Relaxed point defects in AsPB2 (I-42d)

Each is one defect in a periodic cell, named by the atoms that it adds and removes. Nearby atoms may have rearranged, and its site needn't be the most stable one. Unless it was free, the lattice is the bulk crystal's, which may come from another functional.

P in place of one B atom (As20B39P21, charge +1, atomic moments summing to 0.4 μB), loosely relaxed in r2SCAN:
80
Lattice="4.6594 0 9.3046 -9.3189 4.6594 0 -4.6594 -9.3189 0" pbc="T T T"
B -10.539 -5.848 1.153
B -5.952 -5.796 1.151
P -12.74 -3.485 1.153
B -8.07 -3.481 1.159
B -3.422 -3.505 1.164
B -5.912 -1.166 1.163
B -1.281 -1.204 1.177
B -10.546 -1.134 1.169
B -3.397 1.148 1.154
B -8.048 1.17 1.164
P -2.328 -4.655 2.321
P -7.003 -4.641 2.326
As -9.313 -2.324 2.323
As -4.661 -2.333 2.324
P -6.98 -0.004 2.324
P -2.33 -0.013 2.323
As -9.309 2.318 2.322
As -4.637 2.308 2.328
P -11.535 -4.778 2.43
As -4.812 -6.849 2.484
B -8.153 -5.737 3.489
B -3.481 -5.701 3.523
B -10.454 -3.575 3.515
B -5.825 -3.58 3.491
B -1.161 -3.584 3.485
B -8.153 -1.075 3.489
B -3.496 -1.088 3.484
B 1.15 -1.099 3.51
B -5.82 1.067 3.489
B -1.202 1.054 3.523
As -6.983 -2.329 4.649
As -2.317 -2.33 4.64
P -9.317 -0.003 4.644
P -4.654 -0.014 4.64
As -2.326 -6.991 4.653
P -9.299 -4.664 4.664
P -4.654 -4.637 4.665
P -0.002 -0.003 4.655
As -6.982 2.311 4.66
As -2.345 2.329 4.672
B -3.593 -8.149 5.807
B -5.73 -5.822 5.813
B -1.074 -5.827 5.81
B -8.228 -3.496 5.82
B -3.565 -3.484 5.812
B 1.064 -3.496 5.814
B -5.731 -1.169 5.808
B -1.077 -1.17 5.812
B -3.593 1.146 5.814
B -5.733 3.49 5.812
P -4.658 -6.987 6.975
As -6.973 -4.661 6.977
As -2.322 -4.663 6.974
P -9.314 -2.335 6.966
P -4.63 -2.322 6.958
P -0.003 -2.334 6.975
As -6.979 0.012 6.96
As -2.322 -0.003 6.975
As 2.313 -0.011 6.957
P -4.657 2.31 6.963
B -1.19 -8.056 8.109
B -3.491 -5.914 8.137
B -5.781 -3.409 8.108
B -1.167 -3.41 8.141
B 1.157 -1.261 8.14
B -8.166 -1.234 8.115
B -3.488 -1.249 8.143
B -5.826 1.256 8.144
B -1.16 1.252 8.137
B -3.472 3.37 8.109
P -6.857 -2.208 9.172
As -4.786 4.517 9.165
P -2.33 -6.996 9.297
As -4.644 -4.658 9.299
As -0.004 -4.666 9.302
P 2.311 -2.352 9.299
P -2.323 -2.326 9.299
As -4.635 0.019 9.299
As 0 -0.008 9.299
P -2.313 2.324 9.3
